Relaxed structures from a DFT study of interstitial H near the interface of amorphous HfO2 on amorphous InGa3Zn2O8

They can include metastable forms and reference structures, such as a clean host or a free molecule. Learned potentials proposed many of the starting structures, and made any amorphous part.

A periodic cell (Ga30HHf40In10O160Zn20, charge +1), relaxed in HSE06:
261
Lattice="11 0 0 0 11 0 0 0 25.96" pbc="T T T"
Ga 0.867 4.857 0.188
O 0.643 1.341 0.386
Ga 1.817 9.354 0.556
O 4.518 5.744 0.693
O 4.289 10.987 0.656
O 0.583 8.012 0.782
O 10.264 5.841 0.946
O 3.467 8.459 0.893
Zn 4.753 1.889 1.009
In 9.755 2.435 1.117
O 7.687 9.961 1.308
Zn 7.279 0.848 1.718
O 1.831 5.495 1.673
O 7.185 5.862 1.713
Zn 7.077 7.967 1.801
In 9.761 9.826 1.852
O 1.007 10.346 1.934
Ga 1.395 1.276 2.145
O 6.218 2.61 2.143
Zn 5.722 4.572 2.102
Ga 4.495 9.773 2.094
O 3.143 2.017 2.193
Ga 0.508 6.763 2.262
O 9.045 7.797 2.334
O 0.582 3.01 2.407
In 3.464 6.766 2.433
O 9.331 0.859 2.489
O 8.887 3.715 2.549
Ga 8.899 5.595 2.534
Zn 2.622 3.836 2.705
O 5.211 8.073 2.859
O 5.76 0.045 2.996
O 1.714 7.845 3.135
O 4.229 4.922 3.356
O 10.595 5.776 3.544
O 3.317 10.162 3.453
Zn 7.555 2.853 3.633
Zn 4.033 0.994 3.716
Ga 1.491 9.644 3.731
Ga 0.171 4.059 3.902
O 10.285 9.638 3.992
O 1.161 0.732 4.079
O 8.186 6.049 4.288
In 10.078 0.785 4.522
In 9.044 7.951 4.494
Ga 6.734 10.635 4.478
O 1.907 4.273 4.564
Ga 5.429 7.865 4.713
O 7.086 8.869 4.665
O 3.472 6.903 4.881
O 8.013 0.949 4.954
O 10.247 2.952 5.04
O 6.589 3.571 5.081
Ga 3.467 5.061 5.158
O 3.681 1.928 5.297
Ga 7.218 5.19 5.546
O 1.606 9.293 5.587
O 5.899 6.432 5.719
O 5.87 0.201 5.998
In 1.901 1.209 6.029
Ga 2.758 8.022 6.134
Zn 5.063 2.894 6.168
O 4.571 8.678 6.348
O 9.72 7.886 6.453
O 10.796 0.307 6.568
Zn 0.007 9.303 6.693
Ga 7.437 1.072 6.78
Ga 10.453 3.379 6.81
O 4.077 4.524 6.831
Ga 4.738 10.354 7.136
O 1.056 2.615 7.314
O 10.539 5.126 7.293
O 7.943 5.177 7.266
Zn 5.658 7.217 7.421
O 3.024 10.979 7.405
O 6.315 2.307 7.57
O 9.091 2.308 7.577
Ga 9.122 6.596 7.617
O 2.047 7.424 7.717
O 8.297 10.739 7.807
Ga 9.904 0.628 8.209
Zn 0.927 5.886 8.264
O 7.395 7.628 8.255
O 5.768 10.374 8.642
In 7.693 3.591 8.661
O 0.403 9.797 8.673
Ga 4.219 4.658 8.765
O 4.545 6.636 8.897
Ga 7.448 9.394 8.884
Ga 2.198 10.318 8.918
Zn 1.787 2.628 9.018
Zn 5.462 1.537 9.193
O 3.775 2.872 9.166
O 10.19 6.885 9.209
Ga 2.848 7.377 9.459
O 6.028 4.619 9.573
O 2.361 5.458 9.594
O 3.456 9.161 9.602
O 1.96 0.763 9.986
O 9.895 0.975 10.04
Ga 10.722 8.674 10.016
O 7.189 2.027 10.071
In 6.323 6.633 10.2
O 8.951 9.292 10.154
O 8.868 4.153 10.439
O 6.436 8.822 10.516
O 1.33 7.829 10.616
O 1.087 3.131 10.737
Ga 9.552 5.865 10.677
Ga 4.873 9.886 10.675
O 4.835 0.711 10.8
Ga 8.304 0.92 11.025
Zn 0.479 0.437 11.135
In 3.307 1.985 11.227
O 8.141 6.836 11.206
Ga 1.816 4.778 11.366
Zn 7.205 3.466 11.508
O 3.499 4.014 11.697
O 10.988 5.338 11.675
Ga 7.965 8.771 11.717
O 5.072 6.682 11.867
O 0.092 9.606 11.884
In 10.247 3.152 12.001
O 7.733 10.657 12.233
O 4.532 9.397 12.4
O 8.306 2.1 12.505
Ga 4.68 5.072 12.521
Ga 1.117 8.042 12.508
O 10.918 1.287 12.798
O 2.748 0.952 12.935
O 6.188 4.112 12.914
O 2.119 6.34 12.85
Zn 5.68 8.062 13.19
O 1.26 3.709 13.315
O 10.574 7.395 13.408
O 7.596 8.22 13.424
Zn 10.345 10.419 13.474
Zn 3.423 10.233 13.611
O 9.701 4.225 13.773
Hf 0.272 5.527 13.847
Hf 7.387 0.792 14.08
Hf 1.46 1.925 14.097
O 2.079 8.636 14.085
O 4.329 5.25 14.385
Zn 8.842 7.294 14.555
O 5.667 2.028 14.694
Hf 3.171 6.925 14.715
O 8.905 10.671 14.757
Hf 5.815 4.024 14.969
O 4.902 7.954 14.972
O 0.542 10.906 15.096
O 8.39 2.117 15.341
O 6.095 10.634 15.268
O 7.432 5.066 15.441
O 1.667 5.663 15.377
O 2.895 2.361 15.531
O 3.313 10.555 15.531
O 10.102 5.93 15.608
O 0.166 2.365 15.666
Hf 9.268 3.99 15.779
Hf 9.893 0.86 16.115
Hf 4.563 1.003 16.103
Hf 1.572 9.496 16.149
O 7.824 7.671 16.28
Hf 6.113 8.902 16.437
O 2.656 7.687 16.611
O 10.953 8.143 16.695
O 5.501 4.058 16.972
O 10.984 4.162 17.12
Hf 0.69 6.247 17.07
Hf 1.794 3.035 17.156
Hf 6.997 5.846 17.447
O 5.418 7.23 17.534
O 10.113 10.424 17.532
O 5.941 1.239 17.594
O 8.466 4.37 17.623
Hf 9.142 8.521 17.762
O 7.495 9.735 17.836
O 9.497 1.889 17.892
O 3.524 1.977 17.908
O 4.938 9.742 17.936
O 2.171 10.123 17.89
O 2.188 4.86 18.027
Hf 3.663 8.092 18.446
O 1.04 1.759 18.496
Hf 5.348 2.905 18.709
O 8.265 6.883 18.687
Hf 9.995 3.705 18.904
O 10.743 5.81 18.914
O 1.643 7.548 18.994
Hf 6.402 10.962 19.208
Hf 2.685 0.54 19.306
Hf 10.078 0.474 19.261
O 6.21 4.978 19.264
O 10.126 8.48 19.546
H 7.07 4.965 19.724
O 3.808 6.468 19.704
O 6.936 2.164 19.78
Hf 1.754 5.655 19.916
O 4.644 0.949 19.98
O 3.251 9.447 20.096
O 8.359 10.831 20.105
O 8.716 4.568 20.2
O 0.788 10.843 20.187
O 0.674 3.93 20.298
O 4.365 3.502 20.393
Hf 9.469 6.526 20.442
O 9.825 2.138 20.494
Hf 0.968 8.814 20.529
O 6.153 9.768 20.928
O 2.386 1.721 21.085
Hf 4.68 5.366 21.249
O 0.407 6.832 21.27
O 8.068 7.694 21.316
Hf 7.669 3.177 21.368
Hf 0.558 2.335 21.547
O 2.618 5.571 21.753
Hf 8.115 9.635 21.805
O 6.637 4.883 21.898
Hf 4.375 9.077 21.863
O 10.284 9.506 21.923
Hf 4.241 2.028 21.962
O 5.305 7.201 22.017
O 2.29 8.448 22.146
O 9.134 5.659 22.419
O 6.256 2.139 22.52
O 4.224 10.993 22.509
O 4.236 3.976 22.89
Hf 7.25 6.656 22.921
O 8.725 2.789 23.025
O 0.467 3.494 23.139
Hf 1.619 6.782 23.083
O 0.444 0.945 23.221
O 7.241 8.683 23.485
O 8.678 10.747 23.495
Hf 10.668 10.166 23.745
Hf 9.636 4.42 23.926
O 3.163 1.725 24.014
O 0.305 8.21 23.952
O 4.298 8.949 24.002
O 5.805 5.962 24.431
O 3.119 6.372 24.375
Hf 7.105 2.202 24.458
O 0.316 5.803 24.518
Hf 3.924 10.884 24.558
O 6.084 0.303 24.694
Hf 1.269 2.193 24.67
O 8.525 6.504 24.681
Hf 4.139 4.485 24.793
O 1.932 10.293 24.957
O 8.003 3.942 25.082
Hf 7.499 9.939 25.147
Hf 4.644 7.465 25.335
O 5.401 3 25.41
Hf 10.193 7.372 25.406
O 10.672 3.502 25.543
O 2.327 3.837 25.463
O 9.608 9.411 25.52
Zn 7.194 5.519 25.809
O 8.221 1.297 25.908
O 6.32 8.35 25.95

A periodic cell (Ga30HHf40In10O160Zn20, charge +1), relaxed in HSE06:
261
Lattice="11 0 0 0 11 0 0 0 25.96" pbc="T T T"
Ga 0.864 4.823 0.213
O 0.643 1.307 0.378
Ga 1.831 9.308 0.56
O 4.531 5.709 0.692
O 4.302 10.962 0.663
O 0.623 7.945 0.768
O 3.49 8.428 0.892
Zn 4.764 1.863 1.022
O 10.263 5.803 0.961
In 9.747 2.414 1.112
O 7.681 9.939 1.318
Zn 7.279 0.828 1.72
O 1.84 5.471 1.689
O 7.197 5.839 1.711
Zn 7.092 7.942 1.808
In 9.762 9.817 1.853
O 1.011 10.313 1.925
Ga 1.397 1.256 2.135
Zn 5.748 4.545 2.134
Ga 4.508 9.75 2.099
O 3.147 1.995 2.192
O 6.23 2.586 2.156
Ga 0.516 6.74 2.274
O 9.069 7.783 2.323
O 0.588 2.996 2.391
In 3.471 6.751 2.435
O 9.334 0.843 2.488
Ga 8.907 5.566 2.539
O 8.892 3.688 2.559
Zn 2.638 3.813 2.711
O 5.225 8.055 2.859
O 5.76 0.027 2.999
O 1.718 7.831 3.139
O 4.238 4.914 3.359
O 3.322 10.14 3.45
O 10.599 5.757 3.554
Zn 4.03 0.97 3.72
Zn 7.574 2.811 3.656
Ga 1.492 9.632 3.727
Ga 0.181 4.038 3.893
O 10.29 9.63 3.989
O 1.166 0.721 4.065
O 8.184 6.05 4.278
In 10.083 0.774 4.52
In 9.058 7.943 4.489
Ga 6.742 10.631 4.48
O 1.914 4.26 4.56
Ga 5.441 7.865 4.714
O 7.099 8.866 4.663
O 8.01 0.964 4.939
O 3.477 6.904 4.881
O 10.261 2.937 5.036
O 6.583 3.578 5.068
Ga 3.465 5.063 5.156
O 3.677 1.921 5.29
Ga 7.219 5.19 5.54
O 1.614 9.3 5.583
O 5.9 6.431 5.719
O 5.872 0.208 5.989
In 1.898 1.203 6.026
Ga 2.771 8.033 6.13
Zn 5.057 2.897 6.153
O 4.582 8.688 6.343
O 9.736 7.886 6.445
O 10.801 0.301 6.555
Zn 0.026 9.296 6.705
Ga 7.43 1.089 6.774
Ga 10.459 3.384 6.804
O 4.071 4.524 6.826
Ga 4.745 10.366 7.138
O 1.051 2.604 7.317
O 10.542 5.132 7.28
O 7.948 5.186 7.256
Zn 5.667 7.224 7.42
O 3.03 10.986 7.405
O 6.303 2.322 7.56
O 9.082 2.316 7.552
Ga 9.119 6.611 7.615
O 2.052 7.449 7.713
O 8.297 10.744 7.777
Ga 9.899 0.638 8.181
Zn 0.925 5.911 8.241
O 7.403 7.643 8.238
In 7.693 3.606 8.648
O 5.776 10.403 8.64
O 0.423 9.802 8.673
Ga 4.215 4.675 8.754
O 4.542 6.653 8.889
Ga 7.448 9.409 8.867
Ga 2.212 10.337 8.928
Zn 1.787 2.634 9.023
Zn 5.439 1.576 9.195
O 3.766 2.902 9.187
O 10.198 6.895 9.2
Ga 2.852 7.402 9.457
O 6.024 4.641 9.556
O 2.358 5.479 9.57
O 3.469 9.183 9.621
O 1.967 0.785 9.99
O 9.892 0.977 10.002
O 7.185 2.048 10.046
Ga 10.733 8.683 10.015
O 8.955 9.295 10.128
In 6.308 6.645 10.205
O 8.872 4.167 10.427
O 6.423 8.828 10.497
O 1.347 7.845 10.618
O 1.045 3.162 10.721
Ga 9.548 5.877 10.666
Ga 4.882 9.919 10.694
O 4.813 0.746 10.799
Ga 8.311 0.949 10.994
Zn 0.468 0.444 11.106
O 8.135 6.849 11.188
In 3.286 2.008 11.273
Ga 1.78 4.808 11.31
Zn 7.198 3.482 11.486
O 3.436 4.047 11.727
O 0 5.406 11.671
Ga 7.96 8.786 11.683
O 5.039 6.733 11.863
O 0.089 9.608 11.873
In 10.233 3.178 12.025
O 7.702 10.672 12.164
O 4.579 9.488 12.443
O 8.293 2.116 12.483
Ga 4.631 5.124 12.511
Ga 1.142 8.079 12.52
O 10.875 1.269 12.744
O 6.137 4.138 12.848
O 2.123 6.385 12.869
O 2.676 0.992 12.968
Zn 5.686 8.098 13.197
O 1.152 3.699 13.339
O 7.603 8.25 13.395
O 10.601 7.448 13.452
Zn 10.331 10.438 13.458
O 9.591 4.356 13.703
Zn 3.45 10.312 13.657
Hf 0.273 5.552 13.847
Hf 7.306 0.768 14.002
Hf 1.339 1.904 14.146
O 2.111 8.696 14.098
O 5.556 1.942 14.412
O 4.332 5.271 14.389
Zn 8.904 7.397 14.522
Hf 3.19 6.965 14.721
O 8.854 10.646 14.7
Hf 5.761 3.932 14.882
O 4.924 7.997 14.984
O 0.504 10.959 15.138
O 8.175 2.094 15.338
O 6.092 10.659 15.314
O 10.763 2.39 15.419
O 1.69 5.707 15.365
O 7.303 4.978 15.511
O 2.683 2.363 15.612
O 10.125 5.888 15.623
O 3.321 10.66 15.587
Hf 9.275 3.924 15.693
Hf 9.736 0.837 16.09
Hf 4.617 1.153 16.079
O 7.893 7.716 16.25
Hf 1.613 9.558 16.166
Hf 6.127 8.928 16.464
O 2.696 7.716 16.627
O 5.115 3.319 16.679
O 10.994 8.134 16.692
O 0.102 4.073 17.079
Hf 0.71 6.228 17.053
Hf 1.904 3.059 17.323
Hf 7.171 5.953 17.378
O 8.616 4.434 17.544
O 5.478 7.139 17.484
O 10.153 10.43 17.532
O 5.909 1.059 17.646
Hf 9.228 8.556 17.766
O 7.544 9.737 17.832
O 9.431 1.871 17.883
O 2.153 10.128 17.933
O 3.47 1.867 18.025
O 2.274 4.907 18.059
O 5.001 9.58 18.067
Hf 3.713 7.998 18.468
O 0.958 1.769 18.563
Hf 5.329 2.75 18.715
O 8.332 6.92 18.682
Hf 10.042 3.666 18.847
O 6.28 4.71 18.836
O 10.779 5.778 18.893
O 1.689 7.527 19.034
Hf 10.117 0.487 19.252
H 7.116 4.624 19.343
Hf 6.45 10.881 19.264
Hf 2.692 0.467 19.379
O 10.178 8.462 19.553
O 6.962 2.08 19.793
O 3.865 6.411 19.761
Hf 1.762 5.648 19.945
O 4.672 0.914 20.035
O 8.7 4.526 20.109
O 3.257 9.415 20.13
O 8.416 10.775 20.126
O 0.794 10.832 20.242
O 0.693 3.917 20.29
O 4.444 3.495 20.417
Hf 9.489 6.469 20.427
O 9.819 2.136 20.503
Hf 0.987 8.793 20.557
O 6.191 9.724 20.989
O 2.406 1.728 21.106
Hf 7.703 3.152 21.343
O 0.408 6.804 21.284
O 8.111 7.654 21.315
Hf 4.638 5.323 21.36
Hf 0.565 2.319 21.546
O 6.633 4.871 21.808
O 2.589 5.523 21.795
Hf 8.174 9.595 21.831
Hf 4.389 9.046 21.888
Hf 4.268 1.996 21.979
O 10.322 9.464 21.961
O 5.318 7.172 22.057
O 2.304 8.406 22.179
O 9.13 5.567 22.372
O 6.274 2.13 22.523
O 4.222 10.964 22.523
O 4.231 3.939 22.935
Hf 7.268 6.614 22.899
O 8.723 2.766 23.031
O 0.472 3.472 23.14
Hf 1.614 6.751 23.119
O 0.461 0.921 23.222
O 7.305 8.627 23.505
O 8.711 10.716 23.518
Hf 10.703 10.14 23.778
Hf 9.634 4.394 23.937
O 3.172 1.694 24.042
O 0.303 8.173 23.979
O 4.321 8.924 24.018
O 5.828 5.916 24.426
O 3.136 6.342 24.383
Hf 7.118 2.166 24.455
O 0.319 5.769 24.539
O 8.562 6.412 24.648
Hf 3.929 10.856 24.573
O 6.094 0.265 24.686
Hf 1.274 2.172 24.67
Hf 4.144 4.449 24.847
O 1.932 10.246 24.958
O 8.017 3.888 25.113
Hf 7.516 9.914 25.157
Hf 4.673 7.43 25.332
O 5.414 2.962 25.422
Hf 10.19 7.338 25.429
O 10.677 3.47 25.545
O 2.329 3.808 25.49
O 9.625 9.379 25.551
Zn 7.206 5.478 25.809
O 8.227 1.248 25.908
O 6.354 8.304 25.947

A periodic cell (Ga30HHf40In10O160Zn20, net moment 1 μB), relaxed in HSE06:
261
Lattice="11 0 0 0 11 0 0 0 25.96" pbc="T T T"
O 6.262 8.397 0.006
Ga 0.86 4.838 0.169
O 0.638 1.334 0.393
Ga 1.799 9.355 0.561
O 4.504 5.742 0.732
O 4.29 10.979 0.659
O 0.485 8.085 0.843
O 10.27 5.837 0.934
O 3.434 8.453 0.905
Zn 4.765 1.882 0.99
In 9.753 2.429 1.103
O 7.713 9.957 1.294
Zn 7.293 0.843 1.695
O 1.821 5.502 1.653
O 7.179 5.845 1.704
Zn 7.071 7.96 1.774
In 9.781 9.795 1.83
O 1.041 10.365 1.952
Ga 1.405 1.282 2.143
O 6.218 2.612 2.139
Zn 5.701 4.571 2.077
Ga 4.496 9.766 2.089
O 3.153 2.019 2.187
Ga 0.508 6.763 2.256
O 9.009 7.774 2.348
O 0.591 3.016 2.398
In 3.462 6.757 2.445
O 9.347 0.847 2.471
O 8.904 3.721 2.546
Ga 8.892 5.609 2.531
Zn 2.615 3.837 2.697
O 5.213 8.07 2.857
O 5.773 0.043 2.978
O 1.72 7.839 3.136
O 4.221 4.906 3.366
O 10.593 5.785 3.539
O 3.341 10.159 3.472
Zn 7.55 2.871 3.613
Zn 4.047 1.001 3.707
Ga 1.51 9.644 3.728
Ga 0.156 4.061 3.888
O 10.289 9.629 3.975
O 1.169 0.744 4.084
O 8.19 6.04 4.297
In 10.085 0.779 4.503
In 9.039 7.951 4.493
Ga 6.742 10.64 4.463
O 1.891 4.273 4.562
Ga 5.434 7.867 4.708
O 7.085 8.876 4.678
O 8.023 0.948 4.941
O 3.473 6.895 4.879
O 10.246 2.952 5.035
O 6.605 3.562 5.09
Ga 3.455 5.051 5.156
O 3.684 1.951 5.281
Ga 7.219 5.187 5.554
O 1.606 9.288 5.58
O 5.9 6.433 5.715
O 5.865 0.227 5.97
In 1.903 1.241 6.021
Ga 2.759 8.018 6.124
Zn 5.067 2.901 6.168
O 4.569 8.686 6.333
O 9.727 7.891 6.447
O 10.801 0.316 6.558
Zn 0.011 9.31 6.686
Ga 7.441 1.091 6.76
Ga 10.445 3.392 6.802
O 4.072 4.527 6.828
Ga 4.737 10.37 7.107
O 1.047 2.628 7.319
O 10.542 5.136 7.289
O 7.949 5.179 7.271
Zn 5.66 7.229 7.413
O 3.024 10.996 7.383
O 6.321 2.314 7.569
O 9.088 2.321 7.574
Ga 9.124 6.605 7.616
O 2.049 7.419 7.705
O 8.303 10.756 7.783
Ga 9.908 0.642 8.194
O 7.407 7.641 8.222
Zn 0.927 5.889 8.274
O 5.778 10.386 8.601
In 7.689 3.602 8.678
O 0.413 9.796 8.66
Ga 4.211 4.668 8.764
Ga 7.449 9.406 8.846
O 4.548 6.656 8.887
Ga 2.201 10.336 8.899
Zn 1.778 2.656 9.023
O 3.772 2.877 9.15
Zn 5.473 1.539 9.181
O 10.202 6.888 9.208
Ga 2.853 7.387 9.441
O 6.014 4.635 9.551
O 2.375 5.46 9.592
O 3.457 9.174 9.578
O 1.952 0.777 9.968
O 9.906 0.987 10.026
Ga 10.728 8.684 10.01
O 7.177 2.059 10.096
O 8.952 9.316 10.116
In 6.326 6.635 10.188
O 8.867 4.156 10.443
O 6.43 8.826 10.471
O 1.343 7.822 10.597
Ga 9.559 5.861 10.677
Ga 4.872 9.883 10.662
O 4.825 0.702 10.762
O 1.132 3.148 10.765
Ga 8.313 0.942 11.008
Zn 0.485 0.445 11.133
In 3.317 1.998 11.2
O 8.15 6.853 11.162
Ga 1.851 4.812 11.4
Zn 7.26 3.481 11.574
O 3.536 4.017 11.697
O 10.978 5.32 11.692
Ga 7.957 8.809 11.666
O 0.097 9.595 11.842
O 5.103 6.66 11.871
In 10.301 3.142 12.046
O 7.695 10.69 12.196
O 4.538 9.37 12.376
O 8.385 2.101 12.497
Ga 4.732 5.05 12.535
Ga 1.147 8.029 12.486
O 0.012 1.286 12.825
O 2.112 6.311 12.815
O 2.833 0.953 12.92
O 6.223 4.096 12.988
Zn 5.707 8.054 13.179
O 1.281 3.715 13.355
O 10.606 7.409 13.406
O 7.612 8.246 13.353
Zn 10.399 10.406 13.463
Zn 3.461 10.218 13.609
O 9.714 4.203 13.812
Hf 0.261 5.523 13.871
O 2.127 8.609 14.04
Hf 7.427 0.801 14.083
Hf 1.592 1.939 14.109
O 4.3 5.24 14.377
Zn 8.935 7.478 14.523
O 5.745 2.014 14.731
Hf 3.192 6.931 14.716
O 8.931 10.681 14.718
O 4.939 7.931 14.959
Hf 5.725 4.003 15.058
O 0.523 10.757 15.063
O 8.495 2.13 15.33
O 6.138 10.609 15.266
O 1.667 5.693 15.366
O 3.063 2.444 15.501
O 3.297 10.582 15.505
O 7.318 5.044 15.603
O 10.079 5.95 15.613
O 0.447 2.152 15.778
Hf 9.131 4.091 15.805
Hf 9.953 0.836 16.101
Hf 4.611 0.958 16.12
O 7.971 7.909 16.147
Hf 1.594 9.45 16.159
Hf 6.165 8.852 16.419
O 2.74 7.688 16.608
O 0.007 8.106 16.727
O 5.411 3.951 17.049
O 10.959 4.108 17.04
Hf 0.68 6.195 17.077
Hf 1.84 2.982 17.154
O 10.062 10.38 17.505
O 5.962 1.207 17.614
O 5.501 7.172 17.55
O 8.452 4.267 17.722
Hf 9.131 8.484 17.746
Hf 6.852 5.596 17.817
O 9.538 1.833 17.876
O 3.502 1.867 17.891
O 4.908 9.732 17.862
O 7.463 9.663 17.926
O 2.099 10.158 17.879
O 2.168 4.82 18.01
Hf 3.731 8.056 18.478
O 1.049 1.811 18.589
O 8.244 6.832 18.683
Hf 5.276 2.828 18.807
Hf 10.074 3.64 18.898
O 10.762 5.755 18.91
O 1.684 7.511 18.997
Hf 6.411 10.948 19.2
Hf 10.062 0.421 19.25
Hf 2.66 0.504 19.321
O 6.099 4.729 19.442
O 10.138 8.426 19.551
O 3.826 6.38 19.669
O 6.915 2.075 19.798
Hf 1.779 5.614 19.922
H 5.515 8.363 19.912
O 4.63 0.915 19.982
O 3.204 9.441 20.088
O 8.356 10.799 20.124
O 0.756 10.793 20.186
O 0.726 3.897 20.34
O 8.871 4.516 20.273
O 4.198 3.419 20.445
Hf 9.464 6.494 20.445
O 9.863 2.077 20.453
Hf 0.97 8.769 20.502
O 6.139 9.733 20.923
O 2.368 1.593 21.142
Hf 4.73 5.298 21.2
Hf 7.597 3.264 21.271
O 0.411 6.788 21.267
O 8.054 7.676 21.322
Hf 0.561 2.271 21.522
O 2.651 5.576 21.755
Hf 8.134 9.617 21.811
Hf 4.341 9.023 21.857
O 10.27 9.456 21.944
Hf 4.215 1.987 22.003
O 6.634 4.902 21.991
O 5.274 7.16 22.037
O 2.284 8.42 22.138
O 6.226 2.139 22.505
O 9.131 5.718 22.494
O 4.239 10.941 22.52
O 8.693 2.798 22.913
O 4.235 3.953 22.906
Hf 7.229 6.677 22.952
O 0.479 3.445 23.127
Hf 1.626 6.751 23.073
O 0.43 0.92 23.236
O 7.173 8.72 23.463
O 8.68 10.742 23.493
Hf 9.671 4.34 23.839
Hf 10.672 10.139 23.751
O 3.172 1.69 24.02
O 0.345 8.197 23.977
O 4.256 8.909 24.008
Hf 7.099 2.212 24.404
O 3.094 6.347 24.408
O 0.299 5.777 24.5
O 5.783 5.96 24.472
Hf 3.933 10.845 24.558
O 6.084 0.309 24.695
Hf 1.275 2.159 24.67
O 8.439 6.669 24.747
Hf 4.138 4.478 24.783
O 8.023 3.962 25.002
O 1.923 10.295 24.967
Hf 7.497 9.935 25.132
O 5.419 3.006 25.406
Hf 10.188 7.348 25.39
Hf 4.62 7.449 25.355
O 10.667 3.484 25.524
O 2.325 3.81 25.463
O 9.607 9.412 25.499
Zn 7.221 5.502 25.798
O 8.214 1.33 25.892
